Relaxed surfaces of PaBOs3 (P63/mmc)

Miller indices refer to the conventional cell with roughly a = 6.0 Å, c = 9.7 Å. A slab's termination, or an adsorbate's site, needn't be the most stable one. Unless it was free, the lattice is the bulk crystal's, which may come from another functional.

A (0001) slab (16 B, 48 Os and 16 Pa atoms), relaxed in r2SCAN with the first 42 atoms held:
80
Lattice="5.9089 0 0 0 10.2345 0 0 0 35.2517" pbc="T T F"
B 0 3.411 12.688
B 2.954 8.529 12.688
Os 0 1.694 13.908
Pa 2.954 1.706 13.908
Os 1.487 4.27 13.908
Os 4.422 4.27 13.908
Pa 0 6.823 13.908
Os 2.954 6.811 13.908
Os 1.467 9.387 13.908
Os 4.442 9.387 13.908
B 0 3.411 15.127
B 2.954 8.529 15.127
Pa 0 0 16.377
Os 2.954 0 16.377
Os 1.477 2.559 16.377
Os 4.432 2.559 16.377
Os 0 5.117 16.377
Pa 2.954 5.117 16.377
Os 1.477 7.676 16.377
Os 4.432 7.676 16.377
B 2.954 1.706 17.626
B 0 6.823 17.626
Os 1.467 0.847 18.845
Os 4.442 0.847 18.845
Pa 0 3.411 18.845
Os 2.954 3.423 18.845
Os 1.487 5.964 18.845
Os 4.422 5.964 18.845
Os 0 8.54 18.845
Pa 2.954 8.529 18.845
B 2.954 1.706 20.065
B 0 6.823 20.065
Pa 0 0 21.314
Os 2.954 0 21.314
Os 1.477 2.559 21.314
Os 4.432 2.559 21.314
Os 0 5.117 21.314
Pa 2.954 5.117 21.314
Os 1.477 7.676 21.314
Os 4.432 7.676 21.314
B 0 3.411 22.564
B 2.954 8.529 22.564
B 0 6.815 8.137
Pa 0 3.356 9.005
Pa 2.954 8.595 8.986
Os 1.356 0.771 9.149
Os 4.552 0.771 9.149
Os 1.622 5.923 9.099
Os 4.287 5.923 9.099
Os 0 8.672 9.091
Os 2.954 3.567 9.158
B 2.954 1.708 10.065
B 0 6.819 10.095
Os 0 5.127 11.443
Os 1.475 7.673 11.436
Os 4.434 7.673 11.436
Pa 0 0.028 11.467
Os 2.954 0.015 11.461
Os 1.493 2.554 11.46
Os 4.415 2.554 11.46
Pa 2.954 5.087 11.49
Os 2.954 6.794 23.746
Os 0 1.722 23.817
Pa 2.954 1.702 23.79
Os 1.492 4.27 23.775
Os 4.417 4.27 23.775
Pa 0 6.829 23.775
Os 1.487 9.385 23.786
Os 4.422 9.385 23.786
B 0 3.483 25.107
B 2.954 8.445 25.11
Os 2.954 0.069 26.118
Os 1.575 2.519 26.119
Os 4.334 2.519 26.119
Os 0 5.285 26.104
Os 1.346 7.61 26.102
Os 4.563 7.61 26.102
Pa 2.954 5.186 26.28
Pa 0 10.202 26.271
B 2.954 1.651 27.406

A (0001) slab (8 B, 24 Os and 8 Pa atoms), relaxed in r2SCAN with the first 20 atoms held:
40
Lattice="5.9089 0 0 -2.9544 5.1172 0 0 0 34.032" pbc="T T F"
Os 0 1.694 12.688
Pa 2.954 1.706 12.688
Os -1.487 4.27 12.688
Os 1.487 4.27 12.688
B 0 3.411 13.908
Pa 0 0 15.157
Os 2.954 0 15.157
Os -1.477 2.559 15.157
Os 1.477 2.559 15.157
B 2.954 1.706 16.406
Os 1.467 0.847 17.626
Os 4.442 0.847 17.626
Pa 0 3.411 17.626
Os 2.954 3.423 17.626
B 2.954 1.706 18.845
Pa 0 0 20.095
Os 2.954 0 20.095
Os -1.477 2.559 20.095
Os 1.477 2.559 20.095
B 0 3.411 21.344
Pa 0 3.411 7.774
Os 1.351 0.78 7.928
Os 4.558 0.78 7.928
Os 2.954 3.558 7.928
B 2.954 1.706 8.833
Pa 0 0 10.212
Os 2.954 0.017 10.23
Os 1.492 2.55 10.23
Os 4.417 2.55 10.23
B 0 3.411 11.43
Os 0 1.709 22.572
Pa 2.954 1.706 22.575
Os -1.475 4.263 22.572
Os 1.475 4.263 22.572
B 0 3.411 23.858
Os 2.954 0.097 24.919
Os 1.561 2.51 24.919
Os 4.348 2.51 24.919
Pa 0 0 25.059
B 2.954 1.706 26.214

A (10-11) slab (12 B, 36 Os and 12 Pa atoms), relaxed in r2SCAN with the first 20 atoms held:
60
Lattice="5.9089 0 0 2.9544 11.1229 0 0 0 28.1772" pbc="T T F"
B 5.909 8.308 12.294
Os 1.487 3.832 12.85
Os 4.422 3.832 12.85
B 5.909 2.355 13.051
Os 1.477 0.853 13.233
Os 4.432 0.853 13.233
Pa 2.954 6.414 13.233
Os 5.909 6.414 13.233
B 5.909 10.474 13.416
Os 4.422 8.996 13.617
Os 7.396 8.996 13.617
B 5.909 4.52 14.173
Os 5.909 2.647 15.137
Pa 2.954 2.653 15.126
Os 1.477 5.237 15.505
Os 4.432 5.237 15.505
Pa 2.954 10.799 15.505
Os 5.909 10.799 15.505
Os 2.954 7.827 15.873
Pa 5.909 7.822 15.884
B 2.954 10.968 7.925
B 2.954 4.663 8.286
B 5.909 1.65 8.426
Os 4.532 6.138 8.489
Os 7.285 6.138 8.489
Pa 5.908 8.846 8.699
Os 1.511 3.181 8.844
Os 4.398 3.181 8.844
Os 2.954 9.052 8.801
Os 1.58 0.357 9.159
Os 4.329 0.357 9.159
B 2.954 6.993 9.474
Pa 5.909 4.967 10.568
Os 2.954 5.059 10.586
Os 4.436 7.611 10.931
Os 7.381 7.611 10.931
Os 5.909 2.032 10.971
Pa 2.954 2.113 10.961
Pa 2.955 10.228 11.305
Os 5.909 10.158 11.336
B 2.954 5.932 16.852
Os 1.459 1.475 17.387
Os 4.449 1.475 17.387
B 2.955 0.018 17.578
Os 2.954 4.014 17.734
Pa 5.909 4.04 17.777
Os 4.443 9.63 17.836
Os 7.374 9.63 17.836
B 2.954 8.136 17.964
Os 4.451 6.649 18.147
Os 7.367 6.65 18.147
B 2.954 2.15 18.868
Os 2.954 0.206 19.593
Pa 5.909 0.255 19.747
Os 1.361 2.953 19.921
Os 4.548 2.953 19.921
Os 2.954 8.378 19.966
Os 5.909 5.335 20.128
Pa 5.909 8.432 20.11
Pa 2.954 5.389 20.339

A (10-13) slab (16 B, 48 Os and 16 Pa atoms), relaxed in r2SCAN with the first 32 atoms held:
80
Lattice="5.9089 0 0 2.9544 18.254 0 0 0 26.5742" pbc="T T F"
B 5.909 13.077 11.314
Os 2.954 1.128 11.678
Pa 5.909 1.138 11.672
B 2.954 3.233 11.775
Os 2.954 5.343 11.903
Pa 5.909 5.343 11.903
Os 4.432 14.47 11.903
Os 7.386 14.47 11.903
B 2.954 7.454 12.031
Pa 5.909 9.548 12.134
Os 2.954 9.558 12.127
B 2.954 15.863 12.492
Os 4.442 17.245 13.053
Os 7.376 17.245 13.053
Os 1.477 3.191 13.287
Os 4.432 3.191 13.287
Pa 2.954 12.318 13.287
Os 5.909 12.318 13.287
Os 1.467 7.391 13.521
Os 4.442 7.391 13.521
B 2.954 8.773 14.082
Os 2.954 15.079 14.447
Pa 5.909 15.089 14.441
B 2.954 17.183 14.544
Pa 2.954 1.039 14.671
Os 5.909 1.039 14.671
Os 4.432 10.166 14.671
Os 7.386 10.166 14.671
B 5.909 3.15 14.799
Pa 2.954 5.244 14.902
Os 5.909 5.254 14.896
B 5.909 11.56 15.261
Os 3.271 2.983 7.814
Pa 5.871 2.799 7.901
Os 4.519 16.021 8.292
Os 7.278 16.013 8.292
B 2.939 17.439 8.29
Pa 3.038 5.424 8.91
B 5.913 7.561 8.899
B 5.905 11.82 9.079
Os 5.949 5.452 9.246
Os 1.387 0.476 9.272
Os 4.507 0.5 9.264
Pa 2.968 9.699 9.273
Pa 2.951 13.95 9.33
Os 5.917 9.664 9.407
Os 5.906 13.907 9.417
B 2.926 1.871 9.521
Os 1.486 3.275 10.263
Os 4.438 3.275 10.29
Os 1.547 7.538 10.41
Os 4.404 7.532 10.44
Os 2.937 16.627 10.548
Pa 5.899 16.668 10.543
Os 4.406 11.72 10.696
Os 7.411 11.72 10.694
Os 4.431 12.941 15.82
Os 7.387 12.941 15.819
Pa 5.908 7.937 16.043
Os 2.952 7.993 16.013
Os 4.447 17.155 16.048
Os 7.369 17.154 16.048
Os 1.475 3.109 16.306
Os 4.431 3.104 16.314
B 5.909 4.332 17.247
Os 1.5 5.871 17.246
Os 4.41 5.871 17.248
Os 5.908 10.726 17.18
Os 5.91 15.06 17.247
Os 2.952 0.925 17.336
Pa 2.954 10.695 17.288
B 5.909 12.886 17.423
Pa 5.908 0.995 17.485
Pa 2.957 15.02 17.457
B 5.907 17.103 17.751
B 2.953 7.111 18.181
Os 1.391 8.533 18.28
Os 4.515 8.531 18.28
Os 4.19 12.872 18.572
Os 7.629 12.875 18.571

A (10-12) slab (12 B, 36 Os and 12 Pa atoms), relaxed in r2SCAN with the first 23 atoms held:
60
Lattice="5.9089 0 0 0 14.2224 0 0 0 25.8532" pbc="T T F"
Pa 0 11.027 10.997
Os 2.954 11.035 10.989
B 2.954 8.953 11.303
Pa 0 6.858 11.589
Os 2.954 6.858 11.589
Os 0 13.969 11.589
Pa 2.954 13.969 11.589
B 2.954 4.763 11.874
Pa 0 2.688 12.181
Os 2.954 2.68 12.189
Os 1.467 9.182 12.777
Os 4.442 9.182 12.777
B 2.954 10.646 13.059
Os 1.477 5.016 13.365
Os 4.432 5.016 13.365
Os 1.477 12.128 13.365
Os 4.432 12.128 13.365
B 0 13.609 13.672
Os 1.487 0.851 13.954
Os 4.422 0.851 13.954
Pa 2.954 7.345 14.55
Os 0 7.353 14.542
B 0 5.27 14.857
B 0 12.775 7.94
Pa 0 3.462 8.204
Os 2.954 3.699 8.165
B 0 8.466 8.227
Pa 2.954 10.745 8.203
Os 0 10.648 8.356
Pa 2.954 6.35 8.651
B 0 0.197 8.797
Os 0 6.448 8.943
Os 1.503 12.936 9.328
Os 4.405 12.936 9.328
Os 1.532 8.725 9.707
Os 4.377 8.725 9.707
Os 1.406 1.51 9.861
Os 4.503 1.51 9.861
B 2.954 2.915 10.047
Os 1.467 4.506 10.395
Os 4.442 4.506 10.395
Os 0 3.162 15.066
Pa 2.954 3.155 15.08
Pa 0 10.212 15.146
Os 2.954 10.274 15.106
B 0 1.016 15.566
Os 0 13.144 15.727
Pa 2.954 13.174 15.843
Os 1.491 5.565 16.32
Os 4.418 5.565 16.32
Os 1.499 8.425 16.725
Os 4.41 8.425 16.725
Os 1.564 1.534 16.849
Os 4.345 1.534 16.849
B 0 6.92 17.026
Os 1.415 11.254 17.218
Os 4.494 11.254 17.218
B 2.954 9.821 17.408
Os 2.954 3.683 17.666
Pa 0 3.616 17.868
